Relaxed point defects in BaMgO2 (P3121)

Each is one defect in a periodic cell, named by the atoms that it adds and removes. Nearby atoms may have rearranged, and its site needn't be the most stable one. Unless it was free, the lattice is the bulk crystal's, which may come from another functional.

One interstitial N atom (Ba18Mg18NO36, charge -3), loosely relaxed in r2SCAN:
73
Lattice="8.852 5.1107 0 0 10.2214 0 0 0 13.5059" pbc="T T T"
N 4.917 3.548 0.012
Ba 7.683 13.618 0.024
Ba 4.922 8.466 0.06
O 6.84 5.866 0.241
O 0.859 5.783 0.264
O 3.742 10.847 0.362
Mg 1.7 7.293 1.121
Mg 7.656 7.319 1.168
Mg 4.73 12.266 1.271
O 3.43 7.216 2.021
O 0.503 2.208 2.1
Ba 5.094 5.055 2.165
Ba 2.017 10.219 2.241
O 6.439 12.155 2.215
Ba 8.084 10.162 2.276
O 0.515 7.974 2.557
O 6.416 7.999 2.589
O 3.51 2.775 2.692
Mg 4.657 7.963 3.385
Mg 1.759 2.878 3.466
Mg 7.658 13.079 3.456
O 3.737 9.456 4.204
O 0.906 4.4 4.313
O 6.803 4.395 4.263
Ba 1.977 6.853 4.528
Ba 7.855 6.854 4.527
Ba 4.985 11.863 4.545
O 4.631 6.581 4.814
O 1.648 1.441 4.851
O 7.707 11.749 4.911
Mg 5.51 5.056 5.621
Mg 2.57 10.152 5.634
Mg 8.524 10.2 5.706
O 4.688 3.524 6.462
O 1.717 8.661 6.512
O 7.619 8.688 6.489
Ba 1.971 3.271 6.835
Ba 4.927 8.364 6.795
Ba 7.895 13.617 6.832
O 3.919 10.778 6.934
O 6.751 5.808 6.985
O 0.934 5.739 7.092
Mg 4.733 12.295 7.822
Mg 1.737 7.293 7.941
Mg 7.628 7.279 7.909
O 6.428 12.457 8.734
O 0.485 2.206 8.79
O 3.472 7.308 8.79
O 3.351 2.619 9.027
Ba 7.93 10.229 9.033
Ba 4.866 4.997 9.08
Ba 2.093 10.333 9.077
O 6.375 8.092 9.195
O 0.502 8.025 9.277
Mg 4.691 8.126 10.142
Mg 7.628 13.176 10.159
Mg 1.911 3.136 10.29
O 6.722 4.482 10.922
O 0.513 4.346 10.977
O 3.788 9.607 10.999
O 3.376 4.383 11.16
Ba 2.057 6.7 11.281
Ba 7.833 6.944 11.322
Ba 4.825 12.163 11.306
O 1.725 1.541 11.559
O 4.851 6.867 11.585
O 7.551 11.781 11.553
Mg 5.206 5.042 12.217
Mg 2.547 10.22 12.408
Mg 8.379 10.257 12.434
O 1.717 8.704 13.274
O 7.527 8.821 13.397
Ba 2.196 3.431 13.462

One interstitial N atom (Ba18Mg18NO36, charge -1), loosely relaxed in r2SCAN:
73
Lattice="8.852 5.1107 0 0 10.2214 0 0 0 13.5059" pbc="T T T"
Ba 1.946 3.352 0.012
Ba 7.845 13.532 0.015
Ba 4.896 8.444 0.055
O 6.775 5.74 0.255
O 0.797 5.788 0.301
O 3.78 10.903 0.256
Mg 1.698 7.297 1.138
Mg 7.621 7.258 1.108
Mg 4.681 12.375 1.152
O 0.492 2.257 2.011
O 3.417 7.315 2.028
O 6.421 12.358 2.004
Ba 4.978 5.124 2.27
Ba 2.068 10.248 2.268
O 6.328 7.96 2.402
O 0.476 8.139 2.446
Ba 7.935 10.148 2.372
O 3.479 2.855 2.542
Mg 7.621 13.222 3.345
Mg 1.75 2.946 3.406
Mg 4.688 8.056 3.433
O 6.667 4.441 4.217
O 0.956 4.495 4.248
O 3.693 9.522 4.231
Ba 7.829 6.871 4.497
Ba 1.915 6.978 4.502
Ba 5.024 11.877 4.553
O 1.674 1.519 4.774
O 4.577 6.587 4.767
O 7.775 11.916 4.766
O 6.842 9.114 5.237
Mg 5.438 5.083 5.628
Mg 2.52 10.237 5.648
Mg 8.455 10.295 5.576
O 4.624 3.549 6.486
N 7.59 8.736 6.53
O 1.665 8.759 6.567
Ba 1.92 3.361 6.733
Ba 4.874 8.434 6.775
Ba 7.846 13.586 6.78
O 0.84 5.822 7.032
O 3.774 10.892 7.03
O 6.658 5.727 7.057
Mg 7.557 7.214 7.899
Mg 1.692 7.301 7.913
Mg 4.641 12.387 7.891
O 0.451 2.198 8.763
O 3.384 7.262 8.845
O 6.374 12.377 8.764
Ba 4.966 5.091 9.019
Ba 2.066 10.228 9.013
Ba 7.946 10.191 8.999
O 3.424 2.887 9.283
O 6.377 7.948 9.327
O 0.467 8.048 9.292
Mg 1.69 2.92 10.143
Mg 7.584 13.133 10.141
Mg 4.644 8.012 10.177
O 0.838 4.419 11.021
O 6.683 4.399 10.995
O 3.796 9.547 10.994
Ba 7.84 6.845 11.272
Ba 1.922 6.872 11.261
Ba 4.888 11.995 11.277
O 1.672 1.501 11.534
O 7.571 11.713 11.529
O 4.606 6.603 11.582
Mg 5.481 5.087 12.41
Mg 2.539 10.207 12.377
Mg 8.423 10.204 12.401
O 1.693 8.691 13.229
O 7.585 8.67 13.225
O 4.625 3.585 13.282

One interstitial N atom (Ba18Mg18NO36, charge +1, atomic moments summing to 1.5 μB), loosely relaxed in r2SCAN:
73
Lattice="8.852 5.1107 0 0 10.2214 0 0 0 13.5059" pbc="T T T"
Ba 1.954 3.339 0.012
Ba 4.895 8.465 0.015
Ba 7.852 13.573 0.009
O 3.787 10.915 0.232
O 0.828 5.792 0.301
O 6.741 5.788 0.26
Mg 1.703 7.315 1.115
Mg 7.61 7.285 1.122
Mg 4.676 12.382 1.136
O 0.481 2.208 2.026
O 3.424 7.345 2.014
O 6.412 12.363 1.988
Ba 4.933 5.115 2.222
Ba 2.107 10.253 2.216
Ba 7.961 10.195 2.261
O 3.458 2.856 2.539
O 6.392 7.994 2.5
O 0.486 8.122 2.464
Mg 7.608 13.2 3.326
Mg 1.728 2.934 3.406
Mg 4.688 8.054 3.398
O 6.656 4.424 4.191
O 0.92 4.476 4.264
Ba 7.867 6.694 4.349
O 3.735 9.516 4.251
Ba 1.97 6.999 4.401
Ba 4.956 11.934 4.516
O 1.641 1.512 4.796
O 4.589 6.607 4.76
O 7.689 11.886 4.759
O 6.948 9.117 5.537
Mg 8.603 10.44 5.53
Mg 5.438 5.09 5.605
Mg 2.511 10.228 5.636
O 4.659 3.567 6.515
O 1.735 8.66 6.523
N 7.61 8.682 6.533
Ba 2.003 3.342 6.762
Ba 4.641 8.326 6.82
Ba 7.829 13.594 6.794
O 6.692 5.814 6.969
O 3.77 10.881 7.021
O 0.744 5.742 7.116
Mg 1.642 7.254 7.929
Mg 4.665 12.355 7.897
Mg 7.565 7.112 8.039
O 0.465 2.207 8.743
O 3.367 7.222 8.822
O 6.39 12.41 8.767
Ba 2.049 10.224 9.033
Ba 4.951 5.05 9.05
Ba 7.917 10.22 9.136
O 6.344 8 9.246
O 3.422 2.881 9.265
O 0.461 8.061 9.277
Mg 1.691 2.926 10.141
Mg 4.63 8.012 10.16
Mg 7.596 13.166 10.151
O 0.818 4.411 11.03
O 6.702 4.433 10.996
O 3.781 9.541 10.979
Ba 1.93 6.876 11.278
Ba 7.848 6.868 11.335
Ba 4.891 11.984 11.285
O 1.659 1.5 11.518
O 4.62 6.617 11.55
O 7.59 11.72 11.517
Mg 5.474 5.106 12.398
Mg 2.533 10.216 12.367
Mg 8.439 10.226 12.423
O 1.689 8.71 13.229
O 4.628 3.603 13.276
O 7.582 8.713 13.266

One interstitial N atom (Ba18Mg18NO36, charge -2, atomic moments summing to 0.7 μB), loosely relaxed in r2SCAN:
73
Lattice="8.852 5.1107 0 0 10.2214 0 0 0 13.5059" pbc="T T T"
Ba 4.932 8.466 0.045
O 0.85 5.775 0.278
O 6.753 5.824 0.264
O 3.734 10.848 0.34
Mg 1.712 7.276 1.132
Mg 7.63 7.285 1.16
Mg 4.687 12.24 1.274
O 3.444 7.227 2.015
O 0.486 2.18 2.083
O 6.427 12.276 2.126
Ba 5.054 5.073 2.245
Ba 2.014 10.204 2.259
Ba 8.032 10.179 2.269
O 0.513 7.983 2.546
O 3.483 2.801 2.649
O 6.406 8 2.571
Mg 4.657 7.991 3.385
Mg 7.649 13.108 3.434
Mg 1.736 2.883 3.451
O 3.745 9.479 4.21
O 0.878 4.411 4.277
O 6.783 4.404 4.268
Ba 1.972 6.853 4.532
Ba 7.856 6.86 4.533
Ba 4.96 11.899 4.551
O 1.659 1.456 4.839
O 4.644 6.574 4.781
O 7.661 11.736 4.858
Mg 5.51 5.068 5.648
Mg 2.567 10.166 5.639
Mg 8.5 10.202 5.677
O 4.68 3.53 6.468
O 1.715 8.673 6.519
O 7.623 8.686 6.487
Ba 1.961 3.286 6.838
Ba 4.925 8.373 6.795
Ba 7.886 13.6 6.825
O 3.908 10.792 6.947
O 6.747 5.799 7.016
O 0.907 5.763 7.057
Mg 4.726 12.306 7.827
Mg 1.743 7.287 7.935
Mg 7.629 7.285 7.91
O 0.485 2.218 8.809
O 3.479 7.263 8.786
O 6.417 12.453 8.763
Ba 7.959 10.23 9.031
O 3.363 2.659 9.052
Ba 4.911 4.99 9.109
Ba 2.061 10.321 9.06
O 6.381 8.118 9.192
O 0.517 8 9.288
Mg 4.69 8.129 10.12
Mg 7.648 13.169 10.169
Mg 1.931 3.106 10.323
O 0.594 4.382 10.987
O 6.782 4.485 10.962
O 3.776 9.605 10.98
O 3.495 4.276 11.344
Ba 2.095 6.684 11.294
Ba 7.845 6.957 11.273
Ba 4.853 12.105 11.264
O 1.702 1.53 11.579
O 4.859 6.862 11.559
O 7.549 11.773 11.567
Mg 5.298 5.09 12.249
Mg 2.534 10.203 12.399
Mg 8.391 10.253 12.427
O 1.697 8.682 13.264
O 7.569 8.775 13.366
Ba 2.099 3.405 13.499
N 4.905 3.559 13.502
Ba 7.782 13.611 13.498

One interstitial N atom (Ba18Mg18NO36, atomic moments summing to 0.7 μB), loosely relaxed in r2SCAN:
73
Lattice="8.852 5.1107 0 0 10.2214 0 0 0 13.5059" pbc="T T T"
Ba 1.949 3.328 0.012
Ba 4.895 8.454 0.034
Ba 7.851 13.546 0.011
O 3.784 10.908 0.24
O 0.817 5.78 0.301
O 6.752 5.76 0.263
Mg 1.702 7.302 1.122
Mg 7.611 7.267 1.118
Mg 4.674 12.376 1.147
O 0.48 2.223 2.027
O 3.422 7.329 2.016
O 6.414 12.358 2.001
Ba 2.091 10.247 2.238
Ba 4.946 5.115 2.251
Ba 7.955 10.175 2.316
O 6.363 7.973 2.465
O 0.485 8.122 2.453
O 3.47 2.845 2.552
Mg 7.621 13.21 3.336
Mg 1.739 2.931 3.412
Mg 4.678 8.044 3.417
O 6.679 4.445 4.197
O 3.711 9.516 4.238
O 0.937 4.479 4.251
Ba 7.841 6.776 4.408
Ba 1.931 6.984 4.472
Ba 5.004 11.89 4.542
O 1.639 1.511 4.796
O 4.577 6.585 4.764
O 7.754 11.905 4.767
O 6.864 9.149 5.405
Mg 5.449 5.083 5.617
Mg 2.52 10.234 5.644
Mg 8.523 10.338 5.564
O 4.651 3.552 6.493
N 7.572 8.751 6.521
O 1.705 8.719 6.553
Ba 1.977 3.369 6.746
Ba 4.757 8.359 6.793
Ba 7.85 13.59 6.785
O 6.677 5.773 7.019
O 3.786 10.879 7.022
O 0.816 5.799 7.062
Mg 1.679 7.284 7.924
Mg 4.657 12.368 7.888
Mg 7.535 7.205 7.959
O 0.449 2.226 8.73
O 3.385 7.238 8.836
O 6.386 12.396 8.762
Ba 4.966 5.074 9.03
Ba 2.059 10.233 9.008
Ba 7.95 10.22 9.066
O 3.423 2.885 9.266
O 6.367 7.991 9.318
O 0.467 8.054 9.288
Mg 1.686 2.924 10.13
Mg 7.591 13.146 10.149
Mg 4.634 8.017 10.174
O 0.826 4.414 11.02
O 6.689 4.41 11
O 3.775 9.545 10.984
Ba 1.924 6.878 11.272
Ba 7.833 6.857 11.295
Ba 4.89 11.981 11.273
O 1.66 1.502 11.516
O 7.578 11.707 11.518
O 4.61 6.611 11.571
Mg 5.473 5.095 12.407
Mg 2.53 10.214 12.37
Mg 8.432 10.212 12.411
O 1.686 8.703 13.229
O 4.623 3.591 13.28
O 7.589 8.689 13.252
